Relaxed surfaces of PdFe6Co (P4/mmm)

Miller indices refer to the conventional cell with roughly a = 2.9 Å, c = 11.9 Å. A slab's termination, or an adsorbate's site, needn't be the most stable one. Unless it was free, the lattice is the bulk crystal's, which may come from another functional.

A (001) slab with H added as an adsorbate (5 Co, 30 Fe, 1 H and 5 Pd atoms, net moment 97.1 μB), relaxed in r2SCAN with the first 20 atoms held:
41
Lattice="2.8647 5.7293 0 -5.7293 2.8647 0 0 0 24.4661" pbc="T T F"
Pd 0 0 5.96
Pd -2.865 2.865 5.96
Pd 0 2.865 5.96
Pd -2.865 5.729 5.96
Pd 0 5.729 5.96
Fe -1.432 1.432 7.524
Fe -4.297 4.297 7.524
Fe -1.432 4.297 7.524
Fe 1.432 4.297 7.524
Fe -1.432 7.162 7.524
Fe 0 0 8.971
Fe -2.865 2.865 8.971
Fe 0 2.865 8.971
Fe -2.865 5.729 8.971
Fe 0 5.729 8.971
Fe -1.432 1.432 10.431
Fe -4.297 4.297 10.431
Fe -1.432 4.297 10.431
Fe 1.432 4.297 10.431
Fe -1.432 7.162 10.431
Co 0 0 11.836
Co -2.865 2.863 11.833
Co 0.001 2.864 11.833
Co -2.866 5.73 11.833
Co 0 5.731 11.833
Fe -1.427 1.43 13.211
Fe -4.3 4.292 13.211
Fe -1.432 4.297 13.206
Fe 1.435 4.302 13.211
Fe -1.437 7.164 13.211
Fe 0 0 14.716
Fe -2.85 2.86 14.683
Fe 0.004 2.879 14.683
Fe -2.869 5.715 14.683
Fe -0.014 5.734 14.683
Fe -1.454 1.465 16.026
Fe -4.265 4.319 16.026
Fe -1.432 4.297 16.043
Fe 1.4 4.275 16.026
Fe -1.41 7.129 16.026
H 0 0 16.446

A (001) slab with H added as an adsorbate (5 Co, 30 Fe, 1 H and 5 Pd atoms, net moment 96.9 μB), relaxed in r2SCAN with the first 20 atoms held:
41
Lattice="2.8647 5.7293 0 -5.7293 2.8647 0 0 0 24.4661" pbc="T T F"
Pd 0 0 5.96
Pd -2.865 2.865 5.96
Pd 0 2.865 5.96
Pd -2.865 5.729 5.96
Pd 0 5.729 5.96
Fe -1.432 1.432 7.524
Fe -4.297 4.297 7.524
Fe -1.432 4.297 7.524
Fe 1.432 4.297 7.524
Fe -1.432 7.162 7.524
Fe 0 0 8.971
Fe -2.865 2.865 8.971
Fe 0 2.865 8.971
Fe -2.865 5.729 8.971
Fe 0 5.729 8.971
Fe -1.432 1.432 10.431
Fe -4.297 4.297 10.431
Fe -1.432 4.297 10.431
Fe 1.432 4.297 10.431
Fe -1.432 7.162 10.431
Co -5.728 2.866 11.832
Co -2.865 2.865 11.83
Co -0.002 2.864 11.832
Co -2.864 5.73 11.831
Co 0 5.729 11.831
Fe -1.435 1.434 13.213
Fe -4.294 4.295 13.213
Fe -1.441 4.302 13.215
Fe 1.432 4.297 13.207
Fe -1.424 7.157 13.215
Fe -2.865 2.865 14.7
Fe -0.004 2.874 14.665
Fe -2.878 5.728 14.693
Fe 0.013 5.731 14.693
Fe -2.86 8.585 14.665
Fe -1.461 4.305 16.02
Fe 1.432 4.297 16.02
Fe -1.404 7.153 16.02
Fe -1.324 1.436 16.094
Fe -4.406 4.293 16.094
H 0 1.432 17.219

A (001) slab with N added as an adsorbate (5 Co, 30 Fe, 1 N and 5 Pd atoms, net moment 96.5 μB), relaxed in r2SCAN with the first 20 atoms held:
41
Lattice="2.8647 5.7293 0 -5.7293 2.8647 0 0 0 24.4661" pbc="T T F"
Pd 0 0 5.96
Pd -2.865 2.865 5.96
Pd 0 2.865 5.96
Pd -2.865 5.729 5.96
Pd 0 5.729 5.96
Fe -1.432 1.432 7.524
Fe -4.297 4.297 7.524
Fe -1.432 4.297 7.524
Fe 1.432 4.297 7.524
Fe -1.432 7.162 7.524
Fe 0 0 8.971
Fe -2.865 2.865 8.971
Fe 0 2.865 8.971
Fe -2.865 5.729 8.971
Fe 0 5.729 8.971
Fe -1.432 1.432 10.431
Fe -4.297 4.297 10.431
Fe -1.432 4.297 10.431
Fe 1.432 4.297 10.431
Fe -1.432 7.162 10.431
Co -2.865 2.865 11.818
Co -0.001 2.869 11.835
Co -2.869 5.729 11.835
Co 0.004 5.729 11.835
Co -2.865 8.59 11.835
Fe -1.424 1.426 13.214
Fe -4.307 4.304 13.213
Fe -1.427 4.306 13.214
Fe 1.431 4.297 13.236
Fe -1.44 7.153 13.213
Fe -2.866 2.865 14.547
Fe -0.012 0.008 14.718
Fe 0.009 2.857 14.719
Fe -2.858 5.74 14.719
Fe -0.009 5.719 14.719
Fe -1.483 1.512 16.09
Fe -4.252 4.221 16.088
Fe -1.513 4.249 16.089
Fe 1.43 4.298 16.062
Fe -1.356 7.209 16.089
N -2.869 2.866 16.554

A (001) slab (5 Co, 30 Fe and 5 Pd atoms, net moment 97.1 μB), relaxed in r2SCAN with the first 20 atoms held:
40
Lattice="2.8647 5.7293 0 -5.7293 2.8647 0 0 0 24.4661" pbc="T T F"
Pd 0 0 5.96
Pd -2.865 2.865 5.96
Pd 0 2.865 5.96
Pd -2.865 5.729 5.96
Pd 0 5.729 5.96
Fe -1.432 1.432 7.524
Fe -4.297 4.297 7.524
Fe -1.432 4.297 7.524
Fe 1.432 4.297 7.524
Fe -1.432 7.162 7.524
Fe 0 0 8.971
Fe -2.865 2.865 8.971
Fe 0 2.865 8.971
Fe -2.865 5.729 8.971
Fe 0 5.729 8.971
Fe -1.432 1.432 10.431
Fe -4.297 4.297 10.431
Fe -1.432 4.297 10.431
Fe 1.432 4.297 10.431
Fe -1.432 7.162 10.431
Co 0 0 11.834
Co -2.865 2.865 11.834
Co 0 2.865 11.834
Co -2.865 5.73 11.834
Co 0 5.729 11.834
Fe -1.431 1.433 13.212
Fe -4.297 4.297 13.212
Fe -1.432 4.298 13.212
Fe 1.433 4.297 13.212
Fe -1.432 7.161 13.212
Fe -5.728 2.865 14.691
Fe -2.863 2.865 14.69
Fe 0.001 2.865 14.691
Fe -2.864 5.729 14.691
Fe 0.002 5.73 14.691
Fe -1.43 1.434 16.027
Fe -4.297 4.296 16.028
Fe -1.432 4.299 16.027
Fe 1.434 4.297 16.026
Fe -1.43 7.16 16.027
